Relaxed structures from a DFT study of Ir(EtCp)(chd) adsorbed on Ir(211) precovered with 1.6 (EtCp) per nm²

They can include metastable forms and reference structures, such as a clean host or a free molecule. Learned potentials proposed many of the starting structures, and made any amorphous part.

A slab (C34H44Ir121), relaxed in rev-vdW-DF2 with the first 60 atoms held:
199
Lattice="13.643 0 0 -2.7286 13.3674 0 0 0 27.5" pbc="T T F"
Ir 6.822 0 6
Ir -0.273 1.337 6
Ir 6.276 2.674 6
Ir -0.819 4.01 6
Ir 5.73 5.347 6
Ir -1.364 6.684 6
Ir 5.184 8.02 6
Ir -1.91 9.357 6
Ir 4.639 10.694 6
Ir -2.456 12.031 6
Ir 2.183 0.446 6.788
Ir 8.732 1.782 6.788
Ir 1.637 3.119 6.788
Ir 8.186 4.456 6.788
Ir 1.091 5.792 6.788
Ir 7.64 7.129 6.788
Ir 0.546 8.466 6.788
Ir 7.094 9.803 6.788
Ir 0 11.139 6.788
Ir 6.549 12.476 6.788
Ir 11.187 0.891 7.575
Ir 4.093 2.228 7.575
Ir 10.642 3.565 7.575
Ir 3.547 4.901 7.575
Ir 10.096 6.238 7.575
Ir 3.002 7.575 7.575
Ir 9.55 8.912 7.575
Ir 2.456 10.248 7.575
Ir 9.004 11.585 7.575
Ir 1.91 12.922 7.575
Ir 0 0 8.363
Ir 6.549 1.337 8.363
Ir -0.546 2.674 8.363
Ir 6.003 4.01 8.363
Ir -1.091 5.347 8.363
Ir 5.457 6.684 8.363
Ir -1.637 8.02 8.363
Ir 4.912 9.357 8.363
Ir -2.183 10.694 8.363
Ir 4.366 12.031 8.363
Ir 9.004 0.446 9.151
Ir 1.91 1.782 9.151
Ir 8.459 3.119 9.151
Ir 1.364 4.456 9.151
Ir 7.913 5.792 9.151
Ir 0.819 7.129 9.151
Ir 7.367 8.466 9.151
Ir 0.273 9.803 9.151
Ir 6.822 11.139 9.151
Ir -0.273 12.476 9.151
Ir 4.366 0.891 9.938
Ir 10.914 2.228 9.938
Ir 3.82 3.565 9.938
Ir 10.369 4.901 9.938
Ir 3.274 6.238 9.938
Ir 9.823 7.575 9.938
Ir 2.729 8.912 9.938
Ir 9.277 10.248 9.938
Ir 2.183 11.585 9.938
Ir 8.732 12.922 9.938
Ir 13.347 1.329 10.743
Ir 6.262 2.678 10.692
Ir 12.797 4 10.727
Ir 5.707 5.34 10.716
Ir 12.25 6.679 10.717
Ir 5.16 8.022 10.719
Ir 11.711 9.358 10.717
Ir 4.616 10.693 10.688
Ir 11.168 12.022 10.734
Ir 4.058 13.364 10.703
Ir 8.704 1.776 11.45
Ir 8.164 4.455 11.449
Ir 2.142 0.44 11.481
Ir 1.595 3.095 11.481
Ir 1.063 5.78 11.455
Ir 7.606 7.135 11.469
Ir 0.516 8.456 11.459
Ir 7.069 9.796 11.474
Ir -0.028 11.134 11.463
Ir 6.521 12.472 11.453
Ir 3 7.576 12.244
Ir 11.211 0.868 12.277
Ir 4.09 2.22 12.279
Ir 10.652 3.585 12.296
Ir 3.55 4.897 12.265
Ir 10.104 6.243 12.297
Ir 9.561 8.914 12.331
Ir 2.461 10.236 12.266
Ir 9.011 11.569 12.311
Ir 1.916 12.931 12.301
Ir 4.353 12.025 13.044
Ir 6.543 1.359 13.085
Ir 6.002 4.005 13.113
Ir -1.064 5.357 13.1
Ir -1.619 8.032 13.11
Ir 4.902 9.362 13.142
Ir 11.458 10.693 13.129
Ir 5.457 6.677 13.157
Ir -0.539 2.689 13.309
Ir 10.912 13.34 13.297
Ir 8.926 0.461 13.745
Ir 8.425 3.123 13.773
Ir 1.369 4.499 13.773
Ir 7.866 5.745 13.754
Ir 0.844 7.132 13.796
Ir 7.334 8.408 13.79
Ir 0.28 9.79 13.792
Ir 6.742 11.146 13.768
Ir -0.246 12.434 13.79
Ir 1.932 1.761 13.855
Ir 10.758 2.165 14.506
Ir 3.768 3.553 14.49
Ir 2.701 8.891 14.525
Ir 4.359 0.895 14.599
Ir 10.313 4.855 14.606
Ir 3.241 6.216 14.579
Ir 9.752 7.525 14.578
Ir 9.11 10.169 14.63
Ir 2.136 11.531 14.566
Ir 8.524 12.899 14.61
C 0.126 0.246 15.462
C -0.289 2.574 15.478
Ir 5.184 8.229 15.497
C 0.841 1.575 15.636
H 4.193 13.286 15.659
H -0.094 3.593 15.845
C 6.305 11.186 15.812
H -2.06 12.738 15.848
H 5.311 11.601 15.992
C 12.428 0.448 16.086
C 12.132 1.915 16.054
C 3.202 13.1 16.071
H -0.972 6.593 16.303
C 7.444 12.053 16.337
H 6.126 5.718 16.42
C 11.605 6.408 16.439
C 6.509 9.793 16.362
C 3.918 5.733 16.53
C 10.601 7.442 16.542
C 8.032 9.731 16.462
H 7.67 4.308 16.638
H 4.022 4.631 16.612
C 11.01 5.122 16.636
C 9.566 5.293 16.643
C 9.319 6.762 16.576
C 8.528 11.071 16.61
C 2.756 11.816 16.607
C 5.124 0.792 16.659
C 5.264 6.34 16.673
H 5.555 1.782 16.84
H 3.148 2.904 16.847
H 0.168 9.929 16.775
H 3.461 11 16.793
H 8.946 0.317 16.946
H 9.348 2.47 16.863
H 2.21 8.206 16.918
H 10.827 8.456 16.879
C 1.463 1.581 17.033
H 11.705 2.34 16.975
H 11.564 4.253 16.982
H 8.397 7.158 16.998
H 8.5 8.939 17.04
H 2.1 0.69 17.106
H 9.555 13.324 17.053
H 9.401 11.315 17.222
H 1.638 3.733 17.307
C 8.536 4.42 17.317
H 1.907 5.87 17.352
H 6.162 9.797 17.413
H -0.922 11.191 17.372
C 6.988 13.041 17.403
C 2.228 2.818 17.453
C 5.441 7.49 17.489
C 4.29 8.361 17.506
C 2.918 6.247 17.567
C 1.721 12.131 17.605
C 4.284 0.124 17.653
H 10.529 0.345 17.715
H 0.626 1.42 17.744
C 9.01 3.041 17.742
C 2.905 7.773 17.669
C -0.177 10.443 17.686
H 6.399 7.738 17.951
H 4.42 9.344 17.971
H 8.191 2.476 18.213
H 8.164 4.974 18.201
H -0.677 9.706 18.335
H 3.636 0.64 18.357
C 0.993 11.113 18.427
H 5.494 11.792 18.416
H 2.528 2.773 18.514
H 9.841 3.097 18.464
H 3.217 5.832 18.551
H 2.506 8.071 18.657
C 6.404 12.364 18.652
H 1.702 10.333 18.755
H 7.129 11.676 19.115
H 0.613 11.6 19.341
H 6.131 13.122 19.401

A slab (C34H44Ir121), relaxed in rev-vdW-DF2 with the first 60 atoms held:
199
Lattice="13.643 0 0 -2.7286 13.3674 0 0 0 27.5" pbc="T T F"
Ir 6.822 0 6
Ir -0.273 1.337 6
Ir 6.276 2.674 6
Ir -0.819 4.01 6
Ir 5.73 5.347 6
Ir -1.364 6.684 6
Ir 5.184 8.02 6
Ir -1.91 9.357 6
Ir 4.639 10.694 6
Ir -2.456 12.031 6
Ir 2.183 0.446 6.788
Ir 8.732 1.782 6.788
Ir 1.637 3.119 6.788
Ir 8.186 4.456 6.788
Ir 1.091 5.792 6.788
Ir 7.64 7.129 6.788
Ir 0.546 8.466 6.788
Ir 7.094 9.803 6.788
Ir 0 11.139 6.788
Ir 6.549 12.476 6.788
Ir 11.187 0.891 7.575
Ir 4.093 2.228 7.575
Ir 10.642 3.565 7.575
Ir 3.547 4.901 7.575
Ir 10.096 6.238 7.575
Ir 3.002 7.575 7.575
Ir 9.55 8.912 7.575
Ir 2.456 10.248 7.575
Ir 9.004 11.585 7.575
Ir 1.91 12.922 7.575
Ir 0 0 8.363
Ir 6.549 1.337 8.363
Ir -0.546 2.674 8.363
Ir 6.003 4.01 8.363
Ir -1.091 5.347 8.363
Ir 5.457 6.684 8.363
Ir -1.637 8.02 8.363
Ir 4.912 9.357 8.363
Ir -2.183 10.694 8.363
Ir 4.366 12.031 8.363
Ir 9.004 0.446 9.151
Ir 1.91 1.782 9.151
Ir 8.459 3.119 9.151
Ir 1.364 4.456 9.151
Ir 7.913 5.792 9.151
Ir 0.819 7.129 9.151
Ir 7.367 8.466 9.151
Ir 0.273 9.803 9.151
Ir 6.822 11.139 9.151
Ir -0.273 12.476 9.151
Ir 4.366 0.891 9.938
Ir 10.914 2.228 9.938
Ir 3.82 3.565 9.938
Ir 10.369 4.901 9.938
Ir 3.274 6.238 9.938
Ir 9.823 7.575 9.938
Ir 2.729 8.912 9.938
Ir 9.277 10.248 9.938
Ir 2.183 11.585 9.938
Ir 8.732 12.922 9.938
Ir 13.343 1.337 10.75
Ir 6.253 2.666 10.708
Ir 12.805 3.99 10.699
Ir 5.712 5.343 10.706
Ir 12.254 6.671 10.708
Ir 5.166 8.017 10.701
Ir 11.705 9.375 10.692
Ir 4.616 10.687 10.707
Ir 11.162 12.032 10.72
Ir 4.073 13.365 10.711
Ir 2.156 0.443 11.488
Ir 8.72 1.763 11.474
Ir 1.596 3.115 11.496
Ir 8.171 4.446 11.454
Ir 1.054 5.782 11.491
Ir 7.616 7.116 11.455
Ir 0.512 8.454 11.473
Ir 7.071 9.8 11.454
Ir -0.032 11.152 11.479
Ir 6.537 12.48 11.471
Ir 11.194 0.88 12.325
Ir 4.094 2.249 12.32
Ir 10.664 3.546 12.299
Ir 3.519 4.904 12.286
Ir 10.106 6.234 12.265
Ir 3 7.542 12.282
Ir 9.557 8.922 12.267
Ir 2.455 10.257 12.268
Ir 9.022 11.617 12.329
Ir 1.906 12.932 12.272
Ir 6.538 1.346 13.066
Ir 6.013 4.027 13.081
Ir 12.546 5.357 13.098
Ir 5.473 6.692 13.068
Ir -1.639 8.071 13.054
Ir 4.892 9.349 13.129
Ir 11.455 10.71 13.119
Ir 4.348 12.007 13.051
Ir 10.908 13.362 13.121
Ir 13.097 2.653 13.369
Ir 8.4 3.158 13.748
Ir 6.792 11.059 13.743
Ir 1.942 1.788 13.778
Ir 7.93 5.782 13.779
Ir 7.326 8.448 13.758
Ir 0.263 9.805 13.767
Ir 8.872 0.4 13.887
Ir 1.301 4.485 13.879
Ir 0.8 7.15 13.871
Ir -0.292 12.48 13.943
Ir 2.643 8.914 14.486
Ir 4.363 0.909 14.552
Ir 10.737 2.199 14.602
Ir 3.83 3.622 14.585
Ir 10.357 4.86 14.588
Ir 9.731 7.566 14.554
Ir 9.193 10.161 14.572
Ir 2.17 11.54 14.552
Ir 3.279 6.315 14.659
Ir 8.532 12.806 14.709
Ir 12.181 6.8 15.305
C -0.34 2.838 15.602
H 1.394 1.56 15.783
C 0.319 4.189 15.756
C 8.437 0.985 15.949
H 6.151 6.216 15.876
H -1.005 9.845 15.863
H 4.944 12.26 15.861
C 5.801 12.929 15.875
H -0.142 0.724 15.984
H 7.504 1.544 16.029
C 11.922 2.951 16.132
C 5.168 5.797 16.098
C 0.024 12.573 16.127
C 0.379 1.663 16.241
C 4.918 4.355 16.263
C 11.594 4.381 16.324
C -0.743 5.134 16.327
C 3.441 0.512 16.419
C 9.742 1.529 16.389
H 1.182 4.13 16.425
C 1.103 11.562 16.383
C 7.12 12.498 16.433
H 5.725 3.675 16.546
C 9.777 9.475 16.536
C 4.844 0.287 16.638
C 4.077 6.566 16.628
C 9.836 7.986 16.644
H 4.819 8.564 16.572
H -0.963 12.4 16.576
C 10.601 0.336 16.653
C 3.525 4.229 16.653
C 2.984 5.623 16.737
H 0.891 10.557 16.729
C 2.358 12.2 16.683
H 2.929 1.368 16.848
C -1.328 9.558 16.888
H 7.147 10.371 16.878
H 10.962 11.252 16.893
H 11.762 2.361 17.04
H 8.832 9.818 16.972
H 5.506 0.995 17.142
H 9.713 2.335 17.132
C 11.091 7.356 17.101
H 8.928 7.519 17.056
C -1.309 8.059 17.072
H 10.905 4.596 17.155
H 2.03 5.88 17.199
C 4.205 7.932 17.239
C 10.955 10.186 17.176
H 3.833 10.71 17.215
H 3.147 3.431 17.297
H -0.445 5.497 17.33
H 3.204 8.397 17.292
H 11.436 0.381 17.353
C 7.066 11.333 17.408
H -0.602 9.996 17.589
C 3.359 11.604 17.646
H 10.99 6.476 17.743
H -0.502 7.672 17.706
C 0.561 1.775 17.762
H 6.043 11.331 17.821
H 4.157 12.339 17.829
H 1.107 2.688 18.05
H 1.118 0.908 18.148
H 13.237 1.799 18.287
H 10.796 10.145 18.274
H 9.072 11.614 18.25
H 5.85 7.433 18.585
C 4.841 7.871 18.635
C 8.039 11.446 18.58
H 1.963 10.441 18.87
C 2.701 11.249 18.988
H 4.931 8.88 19.065
H 8.025 10.53 19.191
H 7.759 12.288 19.231
H 4.238 7.258 19.323
H 2.18 12.12 19.414
H 3.455 10.913 19.717

A slab (C34H44Ir121), relaxed in rev-vdW-DF2 with the first 60 atoms held:
199
Lattice="13.643 0 0 -2.7286 13.3674 0 0 0 27.5" pbc="T T F"
Ir 6.822 0 6
Ir -0.273 1.337 6
Ir 6.276 2.674 6
Ir -0.819 4.01 6
Ir 5.73 5.347 6
Ir -1.364 6.684 6
Ir 5.184 8.02 6
Ir -1.91 9.357 6
Ir 4.639 10.694 6
Ir -2.456 12.031 6
Ir 2.183 0.446 6.788
Ir 8.732 1.782 6.788
Ir 1.637 3.119 6.788
Ir 8.186 4.456 6.788
Ir 1.091 5.792 6.788
Ir 7.64 7.129 6.788
Ir 0.546 8.466 6.788
Ir 7.094 9.803 6.788
Ir 0 11.139 6.788
Ir 6.549 12.476 6.788
Ir 11.187 0.891 7.575
Ir 4.093 2.228 7.575
Ir 10.642 3.565 7.575
Ir 3.547 4.901 7.575
Ir 10.096 6.238 7.575
Ir 3.002 7.575 7.575
Ir 9.55 8.912 7.575
Ir 2.456 10.248 7.575
Ir 9.004 11.585 7.575
Ir 1.91 12.922 7.575
Ir 0 0 8.363
Ir 6.549 1.337 8.363
Ir -0.546 2.674 8.363
Ir 6.003 4.01 8.363
Ir -1.091 5.347 8.363
Ir 5.457 6.684 8.363
Ir -1.637 8.02 8.363
Ir 4.912 9.357 8.363
Ir -2.183 10.694 8.363
Ir 4.366 12.031 8.363
Ir 9.004 0.446 9.151
Ir 1.91 1.782 9.151
Ir 8.459 3.119 9.151
Ir 1.364 4.456 9.151
Ir 7.913 5.792 9.151
Ir 0.819 7.129 9.151
Ir 7.367 8.466 9.151
Ir 0.273 9.803 9.151
Ir 6.822 11.139 9.151
Ir -0.273 12.476 9.151
Ir 4.366 0.891 9.938
Ir 10.914 2.228 9.938
Ir 3.82 3.565 9.938
Ir 10.369 4.901 9.938
Ir 3.274 6.238 9.938
Ir 9.823 7.575 9.938
Ir 2.729 8.912 9.938
Ir 9.277 10.248 9.938
Ir 2.183 11.585 9.938
Ir 8.732 12.922 9.938
Ir 13.346 1.328 10.742
Ir 6.26 2.676 10.698
Ir 12.797 4.001 10.728
Ir 5.707 5.338 10.716
Ir 12.251 6.68 10.716
Ir 5.16 8.022 10.719
Ir 11.712 9.357 10.715
Ir 4.616 10.693 10.694
Ir 11.166 12.024 10.734
Ir 4.063 13.363 10.706
Ir 8.711 1.774 11.446
Ir 8.162 4.452 11.448
Ir 2.14 0.444 11.488
Ir 1.594 3.094 11.484
Ir 1.063 5.782 11.456
Ir 7.606 7.134 11.469
Ir 0.519 8.459 11.458
Ir 7.068 9.796 11.473
Ir -0.029 11.134 11.462
Ir 6.528 12.47 11.454
Ir 3.002 7.576 12.241
Ir 11.207 0.862 12.277
Ir 4.08 2.21 12.289
Ir 10.648 3.59 12.298
Ir 3.549 4.899 12.26
Ir 10.106 6.241 12.292
Ir 9.563 8.907 12.325
Ir 2.457 10.249 12.283
Ir 9.012 11.567 12.312
Ir 1.908 12.921 12.286
Ir 4.361 12.027 13.048
Ir 6.539 1.348 13.077
Ir 5.997 4.002 13.12
Ir -1.06 5.361 13.094
Ir -1.616 8.035 13.113
Ir 4.904 9.359 13.146
Ir 11.454 10.69 13.125
Ir 5.46 6.674 13.157
Ir -0.546 2.691 13.298
Ir 10.907 13.351 13.321
Ir 8.927 0.454 13.749
Ir 8.42 3.118 13.769
Ir 1.37 4.499 13.776
Ir 7.865 5.737 13.751
Ir 0.846 7.134 13.795
Ir 7.335 8.411 13.789
Ir 0.29 9.79 13.796
Ir 6.751 11.137 13.779
Ir -0.271 12.424 13.764
Ir 1.918 1.79 13.885
Ir 10.745 2.155 14.498
Ir 3.772 3.568 14.488
Ir 2.71 8.881 14.527
Ir 4.343 0.886 14.588
Ir 10.331 4.848 14.617
Ir 3.24 6.221 14.585
Ir 9.746 7.51 14.566
Ir 9.135 10.161 14.621
Ir 2.159 11.539 14.6
Ir 8.529 12.893 14.617
C 0.149 0.28 15.483
C -0.349 2.592 15.459
Ir 5.207 8.213 15.503
C 0.813 1.632 15.677
H -0.19 3.618 15.826
C 6.366 11.142 15.834
H -2.014 12.788 15.874
C 12.095 1.894 16.049
H 5.366 11.526 16.019
C 12.437 0.438 16.088
H 4.647 13.25 16.092
H -0.968 6.355 16.209
C 3.596 13.084 16.313
H 6.061 5.672 16.436
C 11.603 6.234 16.361
C 6.58 9.748 16.374
C 7.503 12.016 16.359
C 5.378 0.787 16.47
C 10.66 7.343 16.473
C 8.103 9.694 16.464
C 4.081 0.167 16.624
H 7.614 4.3 16.555
C 3.858 5.758 16.559
C 9.346 6.731 16.574
C 8.593 11.036 16.61
C 2.971 11.819 16.572
H 3.921 4.656 16.656
C 10.949 5.003 16.67
C 9.523 5.255 16.656
C 5.222 6.323 16.691
C 1.538 12.052 16.657
H 5.667 1.795 16.77
H 10.96 8.328 16.838
H 9.261 2.448 16.87
H 2.25 8.286 16.886
H 3.495 10.913 16.875
H -0.454 11.331 16.942
H 9.084 0.323 17.042
H 11.658 2.301 16.974
H 3.175 2.765 16.959
H 11.452 4.114 17.038
H 8.462 7.172 17.031
H 8.585 8.907 17.037
C 1.266 1.76 17.148
H 0.791 10.104 17.129
H 9.584 13.313 17.058
H 3.262 0.632 17.15
H 1.789 3.854 17.156
H 9.472 11.282 17.212
C 8.444 4.406 17.278
H 1.85 5.981 17.377
H 6.242 9.741 17.428
C 0.554 11.155 17.357
H 1.648 0.791 17.503
C 2.212 2.894 17.483
C 5.442 7.472 17.496
C 4.323 8.384 17.511
C 7.08 12.978 17.465
C 2.875 6.323 17.586
H 0.336 1.905 17.734
C 8.884 3.022 17.73
C 2.915 7.849 17.664
H 10.652 0.223 17.814
H 6.409 7.688 17.954
H 4.492 9.358 17.983
H 8.033 4.969 18.139
H 8.037 2.466 18.161
H 5.528 11.754 18.422
H 9.677 3.072 18.493
H 2.411 2.956 18.565
H 3.159 5.915 18.578
H 2.505 8.185 18.636
C 6.46 12.279 18.683
C 0.55 11.38 18.876
H 7.153 11.543 19.12
H 0.284 12.419 19.129
H 1.543 11.177 19.306
H -0.177 10.717 19.368
H 6.216 13.018 19.462

A slab (C34H44Ir121), relaxed in rev-vdW-DF2 with the first 60 atoms held:
199
Lattice="13.643 0 0 -2.7286 13.3674 0 0 0 27.5" pbc="T T F"
Ir 6.822 0 6
Ir -0.273 1.337 6
Ir 6.276 2.674 6
Ir -0.819 4.01 6
Ir 5.73 5.347 6
Ir -1.364 6.684 6
Ir 5.184 8.02 6
Ir -1.91 9.357 6
Ir 4.639 10.694 6
Ir -2.456 12.031 6
Ir 2.183 0.446 6.788
Ir 8.732 1.782 6.788
Ir 1.637 3.119 6.788
Ir 8.186 4.456 6.788
Ir 1.091 5.792 6.788
Ir 7.64 7.129 6.788
Ir 0.546 8.466 6.788
Ir 7.094 9.803 6.788
Ir 0 11.139 6.788
Ir 6.549 12.476 6.788
Ir 11.187 0.891 7.575
Ir 4.093 2.228 7.575
Ir 10.642 3.565 7.575
Ir 3.547 4.901 7.575
Ir 10.096 6.238 7.575
Ir 3.002 7.575 7.575
Ir 9.55 8.912 7.575
Ir 2.456 10.248 7.575
Ir 9.004 11.585 7.575
Ir 1.91 12.922 7.575
Ir 0 0 8.363
Ir 6.549 1.337 8.363
Ir -0.546 2.674 8.363
Ir 6.003 4.01 8.363
Ir -1.091 5.347 8.363
Ir 5.457 6.684 8.363
Ir -1.637 8.02 8.363
Ir 4.912 9.357 8.363
Ir -2.183 10.694 8.363
Ir 4.366 12.031 8.363
Ir 9.004 0.446 9.151
Ir 1.91 1.782 9.151
Ir 8.459 3.119 9.151
Ir 1.364 4.456 9.151
Ir 7.913 5.792 9.151
Ir 0.819 7.129 9.151
Ir 7.367 8.466 9.151
Ir 0.273 9.803 9.151
Ir 6.822 11.139 9.151
Ir -0.273 12.476 9.151
Ir 4.366 0.891 9.938
Ir 10.914 2.228 9.938
Ir 3.82 3.565 9.938
Ir 10.369 4.901 9.938
Ir 3.274 6.238 9.938
Ir 9.823 7.575 9.938
Ir 2.729 8.912 9.938
Ir 9.277 10.248 9.938
Ir 2.183 11.585 9.938
Ir 8.732 12.922 9.938
Ir 13.345 1.328 10.742
Ir 6.26 2.676 10.698
Ir 12.797 4.001 10.728
Ir 5.707 5.338 10.716
Ir 12.251 6.68 10.715
Ir 5.16 8.022 10.719
Ir 11.712 9.357 10.715
Ir 4.616 10.693 10.694
Ir 11.166 12.024 10.734
Ir 4.064 13.363 10.706
Ir 8.712 1.774 11.446
Ir 8.162 4.452 11.448
Ir 2.14 0.444 11.488
Ir 1.594 3.094 11.484
Ir 1.063 5.782 11.456
Ir 7.606 7.134 11.469
Ir 0.52 8.459 11.458
Ir 7.068 9.796 11.473
Ir -0.029 11.134 11.462
Ir 6.528 12.469 11.454
Ir 3.002 7.576 12.241
Ir 11.207 0.861 12.277
Ir 4.08 2.21 12.289
Ir 10.647 3.591 12.3
Ir 3.549 4.899 12.26
Ir 10.107 6.241 12.29
Ir 9.563 8.907 12.325
Ir 2.457 10.248 12.283
Ir 9.012 11.566 12.312
Ir 1.908 12.921 12.286
Ir 4.361 12.027 13.048
Ir 6.539 1.347 13.076
Ir 5.997 4.002 13.12
Ir -1.059 5.361 13.094
Ir -1.617 8.035 13.113
Ir 4.903 9.359 13.145
Ir 11.454 10.69 13.125
Ir 5.46 6.673 13.157
Ir -0.546 2.69 13.299
Ir 10.907 13.35 13.32
Ir 8.926 0.454 13.748
Ir 8.419 3.118 13.769
Ir 1.37 4.499 13.776
Ir 7.866 5.736 13.751
Ir 0.847 7.135 13.795
Ir 7.334 8.411 13.789
Ir 0.289 9.789 13.796
Ir 6.751 11.136 13.778
Ir -0.27 12.423 13.764
Ir 1.918 1.789 13.886
Ir 10.745 2.153 14.498
Ir 3.772 3.568 14.488
Ir 2.71 8.88 14.527
Ir 4.343 0.886 14.588
Ir 10.34 4.848 14.622
Ir 3.24 6.221 14.584
Ir 9.743 7.508 14.564
Ir 9.135 10.159 14.621
Ir 2.159 11.539 14.601
Ir 8.529 12.891 14.616
C 0.152 0.278 15.482
C -0.351 2.588 15.46
Ir 5.206 8.213 15.502
C 0.813 1.63 15.677
H -0.194 3.614 15.829
C 6.366 11.141 15.834
H -2.01 12.786 15.872
C 12.094 1.887 16.049
H 5.366 11.525 16.019
C 12.44 0.431 16.087
H 4.648 13.248 16.093
H -0.967 6.287 16.177
C 11.602 6.185 16.332
C 3.597 13.082 16.313
H 6.063 5.672 16.43
C 10.68 7.317 16.45
C 6.58 9.747 16.374
C 7.503 12.014 16.359
C 5.379 0.786 16.469
H 7.603 4.3 16.535
C 8.103 9.692 16.464
C 4.082 0.167 16.624
C 3.86 5.755 16.558
C 9.357 6.727 16.576
C 8.593 11.034 16.61
C 2.971 11.818 16.573
H 3.925 4.653 16.653
C 10.933 4.972 16.68
C 9.513 5.25 16.664
C 5.224 6.321 16.688
C 1.539 12.051 16.657
H 5.669 1.794 16.769
H 11.004 8.291 16.825
H 9.246 2.448 16.881
H 2.251 8.281 16.891
H 3.494 10.912 16.876
H -0.453 11.326 16.936
H 9.089 0.325 17.041
H 11.658 2.289 16.976
H 3.175 2.764 16.96
H 8.489 7.182 17.047
H 8.586 8.906 17.036
C 1.266 1.758 17.148
H 11.421 4.078 17.056
H 0.795 10.103 17.134
H 9.587 13.306 17.056
H 3.263 0.632 17.151
H 1.787 3.852 17.155
H 9.473 11.28 17.212
C 8.421 4.407 17.271
H 1.854 5.975 17.38
H 6.242 9.74 17.428
C 0.554 11.154 17.357
H 1.649 0.789 17.503
C 2.211 2.893 17.483
C 5.445 7.469 17.494
C 4.325 8.38 17.512
C 7.081 12.977 17.465
C 2.879 6.318 17.588
H 0.336 1.902 17.734
C 8.852 3.024 17.734
C 2.917 7.844 17.667
H 10.656 0.219 17.815
H 6.413 7.685 17.951
H 4.494 9.354 17.985
H 7.997 2.467 18.149
H 7.998 4.974 18.123
H 5.524 11.76 18.42
H 9.631 3.075 18.512
H 2.409 2.956 18.566
H 3.165 5.908 18.577
H 2.509 8.178 18.64
C 6.458 12.28 18.682
C 0.541 11.386 18.874
H 7.147 11.541 19.119
H 0.27 12.425 19.121
H 1.532 11.188 19.31
H -0.186 10.722 19.365
H 6.217 13.019 19.461
